Relaxed structures from a DFT study of an adatom of W on free-standing monolayer WS2 (2H) under 2% biaxial tension

They can include metastable forms and reference structures, such as a clean host or a free molecule. Learned potentials proposed many of the starting structures, and made any amorphous part.

A slab (S72W37, charge +2), relaxed in r2SCAN+rVV10:
109
Lattice="19.4003 0 0 -9.7001 16.8011 0 0 0 19" pbc="T T F"
S 0.03 1.926 7.288
S 6.447 1.854 7.34
S 9.686 1.865 7.308
S 12.921 1.867 7.296
S 16.154 1.861 7.294
S 4.846 4.65 7.326
S -1.62 4.68 7.288
S 1.628 4.671 7.315
S 8.076 4.654 7.309
S 11.307 4.66 7.293
S 14.542 4.665 7.286
S -3.233 7.467 7.282
S 0.007 7.472 7.289
S 3.241 7.466 7.302
S 6.469 7.458 7.303
S 9.695 7.455 7.297
S 12.928 7.46 7.286
S -4.839 10.257 7.288
S -1.608 10.269 7.289
S 1.626 10.271 7.293
S 4.86 10.265 7.301
S 8.099 10.256 7.308
S 11.306 10.257 7.295
S 9.666 13.041 7.295
S -6.4 13.062 7.288
S -3.223 13.074 7.314
S 0.004 13.073 7.302
S 3.238 13.075 7.3
S 6.459 13.062 7.303
S 8.044 15.85 7.295
S -1.633 15.871 7.325
S 1.611 15.873 7.302
S 4.849 15.885 7.307
S 3.221 1.781 7.445
S -8.059 15.881 7.387
S -4.93 15.898 7.444
W 12.925 0.006 8.846
W 19.331 0.031 8.796
W 11.311 2.8 8.843
W 14.54 2.804 8.836
W 17.772 2.813 8.828
W -0.003 5.613 8.838
W 9.698 5.593 8.843
W 12.927 5.596 8.83
W 16.16 5.605 8.828
W -1.615 8.4 8.828
W 1.621 8.406 8.837
W 4.856 8.4 8.845
W 8.085 8.388 8.847
W 11.316 8.388 8.837
W 14.552 8.391 8.828
W -3.223 11.191 8.838
W 0.008 11.2 8.837
W 3.239 11.203 8.84
W 6.474 11.197 8.848
W 12.94 11.183 8.829
W 11.31 13.924 8.796
W 1.62 14.005 8.844
W 4.851 14.007 8.848
W 6.479 0.001 8.894
W 9.701 0.001 8.853
W 16.158 0.016 8.855
W 1.606 2.834 8.888
W 4.857 2.808 8.895
W 8.079 2.797 8.864
W 3.235 5.611 8.858
W 6.469 5.599 8.854
W 9.711 11.184 8.856
W -4.825 13.973 8.888
W -1.606 13.995 8.858
W 8.059 13.985 8.854
W -6.548 16.753 9.095
S -0.028 1.893 10.381
S 6.48 1.873 10.433
S 9.706 1.868 10.397
S 12.927 1.874 10.386
S 16.155 1.892 10.382
S -1.628 4.679 10.374
S 1.603 4.712 10.407
S 4.855 4.695 10.411
S 8.088 4.669 10.397
S 11.318 4.666 10.383
S 14.545 4.673 10.373
S -3.233 7.466 10.372
S -0.003 7.478 10.378
S 3.234 7.483 10.39
S 6.468 7.466 10.393
S 9.705 7.456 10.387
S 12.937 7.458 10.374
S 8.086 10.249 10.39
S 11.334 10.243 10.382
S -4.845 10.25 10.374
S -1.608 10.258 10.378
S 1.622 10.27 10.381
S 4.852 10.266 10.386
S -6.458 13.028 10.38
S -3.2 13.032 10.407
S 0.015 13.059 10.39
S 3.235 13.069 10.386
S 6.445 13.054 10.396
S -1.589 15.857 10.411
S 1.617 15.868 10.392
S 4.836 15.878 10.389
S 3.23 1.977 10.456
S 9.653 13.073 10.472
S -4.754 15.808 10.455
S 8.064 15.822 10.47
W 10.464 15.376 10.733
S -7.29 16.32 11.718

A slab (S72W37), relaxed in r2SCAN+rVV10:
109
Lattice="19.4003 0 0 -9.7001 16.8011 0 0 0 19" pbc="T T F"
S 0 2.108 7.651
S 3.295 1.848 7.842
S 16.106 1.848 7.843
S 6.493 1.899 7.821
S 9.7 1.902 7.813
S 12.907 1.9 7.821
S -3.209 13.027 7.843
S 0 13.023 7.816
S 3.209 13.027 7.843
S -1.587 15.85 7.792
S 1.587 15.85 7.792
S -1.645 4.671 7.858
S 1.645 4.671 7.858
S 4.871 4.696 7.863
S 8.095 4.721 7.861
S 11.306 4.721 7.861
S 14.53 4.696 7.863
S 0 7.435 7.867
S -3.244 7.458 7.877
S 3.244 7.458 7.877
S 6.494 7.511 7.905
S 9.7 7.534 7.924
S 12.907 7.511 7.905
S -1.616 10.226 7.855
S 1.616 10.226 7.855
S -4.858 10.252 7.9
S 4.858 10.252 7.9
S -6.435 13.043 7.936
S 6.435 13.043 7.936
S -7.874 15.765 7.873
S -4.772 15.841 7.853
S 4.773 15.841 7.853
S 7.875 15.764 7.874
S 8.134 10.345 7.983
S 11.266 10.345 7.983
S 9.7 13.215 8.153
W 0 0.05 8.856
W 6.546 0.008 9.347
W 9.7 0.007 9.336
W 12.854 0.008 9.347
W 1.654 2.76 9.347
W 17.746 2.76 9.348
W 3.379 0.001 9.437
W 16.021 0.001 9.437
W 4.883 2.814 9.383
W 8.099 2.827 9.371
W 11.302 2.827 9.371
W 14.518 2.814 9.384
W 0 5.565 9.4
W 3.244 5.593 9.412
W 6.48 5.622 9.418
W 9.7 5.634 9.425
W 12.92 5.622 9.419
W 16.157 5.593 9.412
W -4.842 8.389 9.438
W -1.613 8.372 9.411
W 1.613 8.372 9.411
W 4.842 8.389 9.437
W -3.204 11.176 9.409
W 0 11.171 9.385
W 3.204 11.176 9.409
W -4.764 13.969 9.423
W -1.588 13.983 9.358
W 1.588 13.983 9.358
W 4.764 13.969 9.423
W 8.088 8.439 9.482
W 11.313 8.439 9.482
W -6.434 11.19 9.479
W 6.434 11.19 9.479
W 9.7 11.29 9.57
W -7.861 14.033 9.637
W 7.86 14.032 9.638
S 0 1.557 10.729
S 3.278 1.882 10.928
S 6.507 1.874 10.907
S 9.7 1.869 10.899
S 12.894 1.874 10.908
S 16.122 1.882 10.929
S -1.616 4.601 10.922
S 1.617 4.601 10.922
S 4.867 4.664 10.947
S 8.091 4.669 10.947
S 11.309 4.669 10.947
S 14.534 4.664 10.947
S -1.594 10.241 10.947
S 1.594 10.24 10.946
S -3.147 13.047 10.943
S 3.146 13.047 10.943
S 0 13.051 10.911
S -4.657 15.876 10.928
S -1.568 15.865 10.891
S 1.568 15.865 10.891
S 4.657 15.876 10.928
S -3.218 7.442 10.966
S 0 7.424 10.95
S 3.219 7.442 10.966
S 6.459 7.468 10.987
S 9.7 7.476 11.005
S 12.941 7.468 10.988
S -4.795 10.238 10.984
S 4.795 10.238 10.983
W 9.7 15.818 10.959
S 8.065 10.296 11.052
S 11.336 10.297 11.052
S -6.274 12.985 11.055
S 6.273 12.984 11.055
S 9.7 13.276 11.177
S -7.427 15.707 11.349
S 7.426 15.707 11.349

A slab (S72W37, net moment 2 μB), relaxed in r2SCAN+rVV10:
109
Lattice="19.4003 0 0 -9.7001 16.8011 0 0 0 19" pbc="T T F"
S 0 2.127 7.638
S 3.28 1.842 7.829
S 16.12 1.842 7.829
S 6.484 1.894 7.804
S 9.701 1.896 7.796
S 12.917 1.894 7.805
S -1.644 4.689 7.836
S 1.645 4.689 7.836
S 4.866 4.69 7.842
S 8.092 4.711 7.838
S 11.309 4.711 7.838
S 14.535 4.69 7.843
S 0 7.451 7.844
S -1.617 10.238 7.836
S 1.617 10.238 7.835
S -3.219 13.035 7.827
S 0 13.032 7.801
S 3.22 13.035 7.827
S -4.799 15.846 7.842
S 4.799 15.846 7.842
S -1.594 15.852 7.778
S 1.595 15.852 7.778
S -3.243 7.466 7.854
S 3.244 7.466 7.854
S 6.489 7.503 7.878
S 9.701 7.52 7.893
S 12.912 7.502 7.878
S -4.856 10.256 7.873
S 4.857 10.256 7.873
S 8.123 10.326 7.945
S 11.278 10.325 7.945
S -6.446 13.045 7.91
S 6.446 13.045 7.91
S -7.925 15.771 7.858
S 7.926 15.772 7.858
S 9.701 13.17 8.076
W 0 0.102 8.903
W 6.533 0.008 9.333
W 9.701 0.005 9.321
W 12.868 0.008 9.333
W 1.652 2.785 9.33
W 17.749 2.785 9.33
W -1.594 13.988 9.343
W 1.595 13.988 9.343
W 4.874 2.809 9.367
W 8.095 2.821 9.352
W 11.306 2.821 9.352
W 14.527 2.809 9.367
W 0 5.584 9.379
W 3.245 5.603 9.391
W 6.478 5.616 9.394
W 9.701 5.624 9.398
W 12.923 5.616 9.394
W 16.156 5.603 9.391
W -4.844 8.393 9.412
W -1.614 8.383 9.389
W 1.614 8.383 9.389
W 4.845 8.393 9.412
W 8.087 8.429 9.449
W 11.314 8.429 9.449
W -6.437 11.188 9.45
W -3.21 11.182 9.388
W 0 11.18 9.367
W 3.211 11.182 9.388
W 6.438 11.188 9.45
W -4.783 13.975 9.403
W 4.784 13.975 9.403
W -6.36 16.788 9.427
W 6.36 16.789 9.427
W 9.701 11.262 9.53
W -7.92 14.003 9.566
W 7.921 14.003 9.566
S 0 1.671 10.753
S 3.264 1.88 10.911
S 6.5 1.872 10.891
S 9.7 1.867 10.881
S 12.901 1.872 10.891
S 16.137 1.88 10.911
S -1.619 4.627 10.904
S 1.62 4.627 10.904
S 4.864 4.664 10.926
S 8.09 4.665 10.924
S 11.311 4.665 10.924
S 14.537 4.664 10.926
S 0 7.44 10.93
S -3.222 7.453 10.943
S 3.223 7.453 10.943
S -1.597 10.25 10.926
S 1.598 10.25 10.926
S -3.163 13.053 10.923
S 0 13.058 10.894
S 3.164 13.053 10.923
S -4.679 15.875 10.91
S -1.575 15.867 10.875
S 1.575 15.867 10.875
S 4.68 15.875 10.91
S 6.461 7.464 10.96
S 9.7 7.469 10.974
S 12.94 7.464 10.96
S -4.802 10.243 10.959
S 4.803 10.243 10.959
S 8.065 10.281 11.018
S 11.336 10.281 11.018
S -6.314 12.993 11.017
S 6.315 12.993 11.017
W 9.7 15.993 11.049
S 9.701 13.216 11.109
S -7.45 15.677 11.362
S 7.451 15.677 11.362

A slab (S72W37, net moment 6 μB), relaxed in r2SCAN+rVV10:
109
Lattice="19.4003 0 0 -9.7001 16.8011 0 0 0 19" pbc="T T F"
S 3.234 1.866 7.216
S 6.467 1.867 7.199
S 9.7 1.867 7.194
S 12.934 1.867 7.199
S 16.167 1.866 7.216
S -1.618 4.662 7.208
S 1.618 4.662 7.208
S 4.851 4.666 7.199
S 8.084 4.667 7.194
S 11.317 4.667 7.194
S 14.55 4.666 7.199
S -3.233 7.466 7.195
S 0 7.463 7.198
S 3.234 7.466 7.195
S 6.467 7.467 7.194
S 9.7 7.467 7.194
S 12.933 7.467 7.194
S -4.85 10.267 7.195
S -1.617 10.267 7.193
S 1.617 10.267 7.193
S 4.851 10.267 7.195
S 8.084 10.267 7.199
S 11.316 10.267 7.199
S -6.471 13.068 7.208
S -3.236 13.069 7.198
S 0 13.067 7.193
S 3.237 13.069 7.198
S 6.472 13.068 7.208
S 9.7 13.067 7.216
S -4.853 15.871 7.208
S -1.617 15.868 7.195
S 1.617 15.868 7.195
S 4.854 15.871 7.208
S 0 1.85 7.261
S -8.098 15.876 7.261
S 8.098 15.876 7.261
W 6.473 0 8.743
W 9.7 0 8.736
W 12.927 0 8.743
W 4.858 2.804 8.746
W 8.086 2.801 8.737
W 11.315 2.801 8.737
W 14.543 2.804 8.746
W -3.237 5.605 8.743
W 0 5.602 8.747
W 3.237 5.605 8.743
W 6.469 5.601 8.737
W 9.7 5.6 8.735
W 12.932 5.601 8.737
W -4.85 8.4 8.736
W -1.617 8.401 8.737
W 1.617 8.401 8.737
W 4.851 8.4 8.736
W 8.084 8.398 8.737
W 11.317 8.398 8.737
W -6.464 11.194 8.743
W -3.232 11.199 8.737
W 0 11.2 8.735
W 3.233 11.199 8.737
W 6.465 11.194 8.743
W 9.7 11.191 8.746
W -4.848 13.999 8.748
W -1.615 14 8.737
W 1.616 14 8.737
W 4.848 13.999 8.748
W 0 -0.001 8.812
W 3.253 0.007 8.765
W 16.148 0.007 8.765
W 1.633 2.812 8.765
W 17.768 2.812 8.765
W 8.081 13.98 8.765
W 11.32 13.98 8.765
S 3.253 1.878 10.303
S 6.477 1.869 10.284
S 9.7 1.867 10.279
S 12.924 1.869 10.284
S 16.148 1.877 10.303
S -1.624 4.689 10.295
S 1.625 4.689 10.295
S 4.858 4.674 10.284
S 8.086 4.668 10.278
S 11.315 4.668 10.278
S 14.543 4.674 10.284
S -3.235 7.473 10.28
S 0 7.474 10.281
S 3.235 7.473 10.28
S 6.467 7.467 10.279
S 9.7 7.464 10.278
S 12.934 7.467 10.279
S -4.845 10.263 10.28
S -1.615 10.268 10.278
S 1.616 10.268 10.278
S 4.846 10.263 10.281
S 8.081 10.257 10.284
S 11.32 10.257 10.284
S -6.451 13.049 10.295
S 6.452 13.049 10.295
S 9.7 13.045 10.303
S -3.227 13.064 10.281
S 0 13.066 10.278
S 3.228 13.064 10.281
S -4.827 15.863 10.295
S -1.61 15.866 10.28
S 1.611 15.866 10.28
S 4.827 15.863 10.295
S 0 1.945 10.368
S -8.015 15.828 10.368
S 8.016 15.828 10.368
W 0 0 11.807

A slab (S72W37, net moment 4 μB), relaxed in r2SCAN+rVV10:
109
Lattice="19.4003 0 0 -9.7001 16.8011 0 0 0 19" pbc="T T F"
S 9.7 1.867 7.448
S 8.081 4.653 7.437
S 11.32 4.653 7.437
S 6.463 7.45 7.417
S 9.7 7.447 7.413
S 12.937 7.45 7.417
S -3.228 7.466 7.423
S 0 7.461 7.441
S 3.228 7.466 7.423
S 8.08 10.249 7.401
S 11.321 10.249 7.401
S -4.84 10.26 7.405
S -1.612 10.272 7.415
S 1.613 10.272 7.415
S 4.841 10.26 7.405
S 9.7 13.045 7.401
S -6.446 13.051 7.409
S -3.228 13.077 7.422
S 0 13.079 7.423
S 3.229 13.077 7.422
S 6.447 13.051 7.409
S -8.023 15.845 7.442
S 8.024 15.846 7.443
S -1.617 15.879 7.443
S 1.618 15.879 7.443
S 3.191 1.89 7.533
S 6.45 1.871 7.466
S 12.95 1.871 7.466
S 16.21 1.89 7.532
S -1.606 4.647 7.507
S 1.606 4.647 7.507
S 4.845 4.648 7.457
S 14.556 4.648 7.457
S -4.849 15.887 7.459
S 4.85 15.887 7.46
S 0 1.828 7.677
W 8.084 8.389 8.95
W 11.317 8.389 8.95
W 6.46 11.181 8.945
W 9.701 11.178 8.942
W 12.941 11.181 8.945
W 3.255 0 9.027
W 6.476 -0.001 8.999
W 9.701 0 8.988
W 12.925 -0.001 8.999
W 16.147 0.001 9.027
W 4.851 2.804 9.031
W 8.084 2.799 8.992
W 11.317 2.799 8.992
W 14.55 2.804 9.031
W -3.248 5.629 8.992
W 0 5.634 9.026
W 3.248 5.629 8.993
W 6.47 5.598 8.978
W 9.7 5.594 8.971
W 12.931 5.598 8.978
W -4.851 8.403 8.954
W -1.617 8.416 8.967
W 1.618 8.416 8.967
W 4.852 8.403 8.955
W -3.231 11.202 8.954
W 0 11.208 8.959
W 3.232 11.202 8.955
W -4.844 13.992 8.971
W -1.614 14.003 8.972
W 1.615 14.003 8.972
W 4.845 13.992 8.972
W 8.067 13.951 8.954
W 11.334 13.95 8.953
W 9.701 16.615 8.974
W -1.629 2.854 9.133
W 1.629 2.854 9.133
S 6.483 1.864 10.549
S 9.7 1.866 10.533
S 12.917 1.865 10.549
S 4.865 4.692 10.542
S 8.088 4.673 10.522
S 11.312 4.673 10.522
S 14.536 4.692 10.541
S -3.245 7.505 10.513
S 0 7.519 10.53
S 3.245 7.505 10.513
S 6.471 7.475 10.502
S 9.7 7.468 10.498
S 12.93 7.475 10.501
S -4.848 10.265 10.494
S -1.618 10.282 10.502
S 1.618 10.282 10.502
S 4.849 10.265 10.494
S 8.083 10.252 10.486
S 11.318 10.252 10.486
S -6.455 13.026 10.498
S 6.456 13.026 10.499
S 9.7 13.025 10.489
S -3.229 13.058 10.507
S 0 13.065 10.51
S 3.23 13.058 10.508
S -4.822 15.842 10.54
S 4.823 15.842 10.54
S -1.607 15.857 10.53
S 1.608 15.857 10.53
S 3.261 1.86 10.606
S 16.139 1.861 10.606
S -1.665 4.787 10.58
S 1.665 4.787 10.58
S -8.015 15.775 10.561
S 8.017 15.777 10.561
S -0.001 2.453 11.01
W 0.002 0.304 11.599

A slab (S72W37, charge +1, net moment 1 μB), relaxed in r2SCAN+rVV10:
109
Lattice="19.4003 0 0 -9.7001 16.8011 0 0 0 19" pbc="T T F"
S 0 2.063 7.655
S 3.288 1.85 7.82
S 16.112 1.85 7.82
S 6.491 1.9 7.789
S 9.7 1.901 7.78
S 12.91 1.9 7.79
S -1.64 4.66 7.839
S 1.641 4.66 7.838
S 4.868 4.692 7.835
S 8.094 4.718 7.827
S 11.307 4.718 7.827
S 14.533 4.692 7.835
S 0 7.432 7.841
S -3.244 7.455 7.848
S 3.244 7.455 7.848
S -1.618 10.228 7.825
S 1.618 10.228 7.825
S -3.215 13.031 7.81
S 0 13.026 7.786
S 3.216 13.031 7.81
S -7.887 15.773 7.828
S -4.781 15.849 7.82
S 4.782 15.849 7.82
S 7.887 15.773 7.828
S -1.589 15.852 7.76
S 1.59 15.852 7.76
S 6.492 7.506 7.87
S 9.7 7.527 7.886
S 12.908 7.506 7.87
S -4.861 10.254 7.864
S 4.861 10.254 7.864
S 8.135 10.334 7.938
S 11.266 10.334 7.938
S -6.446 13.051 7.898
S 6.446 13.051 7.898
S 9.7 13.187 8.083
W 0 0.013 8.874
W 6.543 0.011 9.316
W 9.7 0.008 9.305
W 12.858 0.011 9.316
W 1.658 2.754 9.339
W 8.098 2.825 9.339
W 11.302 2.825 9.34
W 17.742 2.754 9.339
W -1.592 13.987 9.327
W 1.593 13.987 9.327
W 3.362 -0.001 9.408
W 16.039 -0.001 9.408
W 4.884 2.811 9.358
W 14.517 2.811 9.358
W 0 5.562 9.379
W 3.243 5.59 9.387
W 6.481 5.62 9.387
W 9.7 5.63 9.391
W 12.92 5.62 9.387
W 16.157 5.59 9.387
W -4.846 8.391 9.405
W -1.614 8.373 9.382
W 1.614 8.373 9.382
W 4.846 8.391 9.405
W 8.089 8.434 9.445
W 11.312 8.434 9.445
W -6.446 11.193 9.438
W -3.211 11.18 9.376
W 0 11.174 9.355
W 3.211 11.18 9.376
W 6.447 11.193 9.438
W -4.776 13.979 9.385
W 4.777 13.979 9.386
W 9.7 11.275 9.527
W -7.909 14.043 9.563
W 7.909 14.043 9.563
S 0 1.579 10.735
S 3.284 1.879 10.908
S 6.51 1.872 10.88
S 9.7 1.868 10.869
S 12.891 1.872 10.88
S 16.117 1.879 10.908
S -1.619 4.606 10.904
S 1.619 4.606 10.904
S 4.869 4.663 10.92
S 8.092 4.668 10.916
S 11.308 4.668 10.916
S 14.531 4.663 10.92
S -3.223 7.446 10.936
S 0 7.429 10.924
S 3.223 7.446 10.936
S -4.806 10.246 10.947
S -1.598 10.246 10.915
S 1.598 10.246 10.915
S 4.806 10.246 10.947
S -3.16 13.053 10.909
S 0 13.055 10.88
S 3.16 13.053 10.909
S -4.663 15.878 10.894
S -1.57 15.866 10.86
S 1.57 15.866 10.86
S 4.663 15.878 10.894
S 6.462 7.467 10.954
S 9.7 7.472 10.97
S 12.939 7.467 10.954
S 8.067 10.292 11.013
S 11.333 10.292 11.013
S -6.313 13.003 10.997
S 6.313 13.002 10.997
W 9.7 15.868 11.028
S 9.7 13.275 11.139
S -7.426 15.711 11.345
S 7.426 15.711 11.345

A slab (S72W37, charge +1, net moment 1 μB), relaxed in r2SCAN+rVV10:
109
Lattice="19.4003 0 0 -9.7001 16.8011 0 0 0 19" pbc="T T F"
S 0 2.183 7.635
S 3.264 1.827 7.832
S 16.137 1.827 7.832
S 6.471 1.866 7.818
S 9.7 1.868 7.808
S 12.93 1.865 7.818
S -1.654 4.736 7.794
S 1.655 4.736 7.794
S 4.867 4.672 7.815
S 8.09 4.67 7.817
S 11.311 4.67 7.817
S 14.534 4.672 7.815
S -3.249 7.493 7.812
S 0 7.494 7.803
S 3.249 7.493 7.812
S 6.481 7.474 7.834
S 9.7 7.472 7.845
S 12.92 7.474 7.834
S -4.861 10.27 7.844
S -1.622 10.277 7.817
S 1.622 10.277 7.817
S 4.861 10.27 7.844
S -3.247 13.064 7.839
S 0 13.066 7.815
S 3.247 13.064 7.839
S -1.616 15.86 7.811
S 1.617 15.86 7.811
S 8.104 10.275 7.889
S 11.297 10.275 7.889
S -6.495 13.054 7.926
S 6.496 13.054 7.926
S -8.034 15.773 7.93
S 8.034 15.773 7.93
S -4.86 15.855 7.877
S 4.861 15.855 7.877
S 9.7 13.088 8.023
W 0 0.254 9.006
W 1.663 2.862 9.309
W 17.738 2.862 9.309
W 0 5.631 9.337
W 6.492 0.001 9.368
W 9.7 -0.001 9.35
W 12.908 0.001 9.368
W 4.861 2.806 9.364
W 8.089 2.801 9.356
W 11.312 2.801 9.356
W 14.54 2.806 9.363
W 3.256 5.632 9.352
W 6.476 5.598 9.364
W 9.7 5.594 9.37
W 12.925 5.598 9.364
W 16.145 5.632 9.352
W -1.619 8.41 9.354
W 1.619 8.41 9.355
W 4.853 8.397 9.374
W 8.085 8.387 9.399
W 11.316 8.387 9.399
W 14.548 8.397 9.374
W -3.227 11.194 9.377
W 0 11.201 9.359
W 3.227 11.194 9.377
W 6.455 11.164 9.424
W 12.946 11.164 9.424
W -4.829 13.979 9.42
W -1.611 13.997 9.363
W 1.611 13.997 9.363
W 4.83 13.979 9.42
W 9.7 11.171 9.477
W -6.437 16.783 9.454
W 6.438 16.783 9.454
W -8.034 13.944 9.565
W 8.034 13.944 9.564
S 0 2.004 10.833
S 3.241 1.902 10.909
S 6.481 1.875 10.904
S 9.701 1.864 10.896
S 12.92 1.875 10.903
S 16.16 1.902 10.909
S -1.633 4.71 10.873
S 1.633 4.71 10.874
S 4.857 4.675 10.902
S 8.086 4.657 10.907
S 11.315 4.657 10.907
S 14.544 4.675 10.902
S 6.46 7.447 10.922
S 9.7 7.439 10.933
S 12.941 7.447 10.922
S -3.23 7.477 10.906
S 0 7.477 10.893
S 3.23 7.477 10.907
S -4.818 10.235 10.936
S 4.818 10.235 10.936
S -1.605 10.263 10.907
S 1.606 10.263 10.907
S -3.194 13.052 10.931
S 0 13.064 10.904
S 3.195 13.052 10.931
S -4.755 15.868 10.945
S -1.594 15.866 10.903
S 1.595 15.866 10.902
S 4.756 15.868 10.945
S 8.064 10.215 10.978
S 11.337 10.215 10.978
S -6.372 12.963 11.004
S 6.372 12.962 11.004
S 9.7 12.99 11.074
W 9.7 16.473 11.255
S -7.61 15.612 11.365
S 7.611 15.612 11.365

A slab (S72W37, charge +1, net moment 5 μB), relaxed in r2SCAN+rVV10:
109
Lattice="19.4003 0 0 -9.7001 16.8011 0 0 0 19" pbc="T T F"
S 3.238 1.869 7.298
S 6.467 1.869 7.279
S 9.7 1.869 7.271
S 12.934 1.869 7.279
S 16.163 1.869 7.298
S -1.62 4.662 7.289
S 1.62 4.662 7.29
S 4.853 4.665 7.279
S 8.085 4.667 7.271
S 11.316 4.667 7.271
S 14.548 4.665 7.279
S -3.235 7.466 7.271
S 0 7.461 7.275
S 3.235 7.466 7.272
S 6.469 7.466 7.271
S 9.7 7.466 7.271
S 12.932 7.466 7.271
S -4.851 10.266 7.272
S -1.617 10.266 7.268
S 1.618 10.266 7.268
S 4.852 10.266 7.272
S 8.086 10.265 7.279
S 11.314 10.265 7.279
S -6.472 13.067 7.289
S -3.238 13.07 7.275
S 0 13.068 7.268
S 3.238 13.07 7.275
S 6.473 13.067 7.289
S 9.7 13.062 7.298
S -4.852 15.872 7.29
S -1.616 15.869 7.272
S 1.617 15.869 7.272
S 4.853 15.872 7.289
S 0 1.854 7.35
S -8.094 15.873 7.35
S 8.095 15.874 7.35
W 6.476 0.001 8.822
W 9.7 0.001 8.813
W 12.924 0.001 8.822
W 4.86 2.806 8.832
W 8.087 2.802 8.816
W 11.313 2.802 8.816
W 14.54 2.806 8.832
W 0 5.603 8.828
W 3.24 5.607 8.822
W 6.471 5.602 8.816
W 9.7 5.6 8.814
W 12.929 5.602 8.816
W 16.161 5.607 8.822
W -1.618 8.401 8.813
W 1.618 8.401 8.813
W 4.852 8.399 8.813
W 8.084 8.395 8.816
W 11.317 8.395 8.816
W 14.549 8.399 8.813
W -3.232 11.199 8.813
W 0 11.2 8.81
W 3.233 11.199 8.813
W 6.464 11.191 8.822
W 9.7 11.188 8.832
W 12.937 11.191 8.822
W -4.847 13.999 8.828
W -1.615 14.001 8.813
W 1.615 14.001 8.813
W 4.848 13.999 8.828
W 0.001 0 8.892
W 3.26 0.014 8.851
W 16.141 0.014 8.85
W 1.643 2.815 8.851
W 17.757 2.815 8.85
W 8.083 13.97 8.85
W 11.318 13.97 8.85
S 3.259 1.881 10.389
S 6.482 1.869 10.366
S 9.7 1.867 10.358
S 12.918 1.869 10.365
S 16.142 1.881 10.389
S 0 1.978 10.448
S -1.629 4.697 10.375
S 1.63 4.697 10.375
S 4.861 4.678 10.365
S 8.087 4.669 10.358
S 11.313 4.669 10.358
S 14.54 4.678 10.365
S -3.236 7.475 10.358
S 0 7.476 10.359
S 3.236 7.476 10.358
S 6.468 7.466 10.358
S 9.7 7.462 10.358
S 12.933 7.466 10.358
S -4.844 10.26 10.358
S -1.615 10.268 10.354
S 1.615 10.268 10.354
S 4.844 10.26 10.358
S 8.079 10.252 10.365
S 11.322 10.252 10.365
S -6.447 13.041 10.375
S 6.447 13.041 10.375
S 9.7 13.038 10.389
S -3.225 13.062 10.359
S 0 13.065 10.354
S 3.225 13.062 10.359
S -7.987 15.811 10.448
S 7.989 15.812 10.447
S -4.817 15.863 10.375
S -1.607 15.865 10.358
S 1.608 15.865 10.358
S 4.818 15.863 10.375
W 0.004 0.002 11.732

A slab (S72W37, charge +1, net moment 3 μB), relaxed in r2SCAN+rVV10:
109
Lattice="19.4003 0 0 -9.7001 16.8011 0 0 0 19" pbc="T T F"
S 9.7 7.451 7.447
S -4.841 10.26 7.444
S 4.843 10.26 7.444
S 8.082 10.251 7.442
S 11.319 10.251 7.442
S 6.456 1.872 7.496
S 9.701 1.868 7.478
S 12.945 1.872 7.496
S -1.612 4.65 7.544
S 1.613 4.649 7.545
S 4.849 4.651 7.493
S 8.082 4.657 7.468
S 11.319 4.657 7.468
S 14.552 4.652 7.492
S -3.23 7.463 7.462
S 0.001 7.457 7.48
S 3.231 7.463 7.462
S 6.466 7.453 7.452
S 12.935 7.453 7.452
S -1.613 10.269 7.452
S 1.615 10.269 7.452
S 9.7 13.047 7.453
S -6.45 13.051 7.456
S -3.231 13.076 7.46
S 0.001 13.076 7.459
S 3.232 13.076 7.461
S 6.451 13.051 7.456
S -8.019 15.842 7.493
S 8.02 15.843 7.493
S -4.848 15.887 7.502
S -1.616 15.877 7.475
S 1.618 15.877 7.475
S 4.849 15.887 7.502
S 3.201 1.889 7.567
S 16.2 1.889 7.566
S 0 1.815 7.77
W 6.482 0.003 9.034
W 9.701 0.001 9.019
W 12.92 0.003 9.034
W 8.087 2.802 9.023
W 11.314 2.802 9.023
W 3.252 5.627 9.034
W 6.475 5.601 9.013
W 9.701 5.596 9.004
W 12.927 5.601 9.013
W 16.149 5.627 9.033
W -1.619 8.413 9.006
W 1.62 8.413 9.006
W 4.854 8.401 8.993
W 8.085 8.389 8.988
W 11.316 8.389 8.988
W 14.547 8.401 8.993
W -3.231 11.2 8.993
W 0.001 11.206 8.996
W 3.232 11.201 8.993
W 6.461 11.179 8.988
W 9.701 11.175 8.989
W 12.941 11.178 8.987
W 8.068 13.949 9.009
W 11.334 13.948 9.009
W -4.843 13.992 9.014
W -1.614 14.002 9.007
W 1.615 14.002 9.007
W 4.844 13.992 9.015
W 9.701 16.572 9.038
W 3.264 0.005 9.074
W 16.138 0.005 9.075
W 4.863 2.806 9.065
W 14.538 2.806 9.064
W 0 5.63 9.065
W 1.657 2.865 9.167
W 17.743 2.865 9.167
S 6.473 7.475 10.54
S 9.701 7.466 10.536
S 12.928 7.475 10.54
S 8.082 10.248 10.53
S 11.32 10.248 10.529
S -4.846 10.261 10.534
S -1.617 10.28 10.541
S 1.618 10.28 10.541
S 4.847 10.261 10.534
S -6.448 13.018 10.545
S 6.449 13.018 10.545
S 9.701 13.017 10.542
S -3.225 13.056 10.547
S 0 13.064 10.546
S 3.226 13.056 10.547
S 3.277 1.876 10.645
S 6.493 1.868 10.584
S 9.701 1.867 10.565
S 12.908 1.868 10.584
S 16.123 1.877 10.645
S 4.875 4.693 10.579
S 8.092 4.675 10.557
S 11.309 4.675 10.556
S 14.526 4.693 10.579
S -1.668 4.79 10.625
S 1.669 4.79 10.625
S -3.247 7.504 10.553
S 0 7.517 10.568
S 3.248 7.504 10.553
S -7.966 15.763 10.633
S -4.807 15.844 10.581
S 4.808 15.845 10.582
S 7.969 15.765 10.633
S -1.603 15.858 10.564
S 1.604 15.859 10.564
S 0 2.451 11.016
W 0.002 0.305 11.558
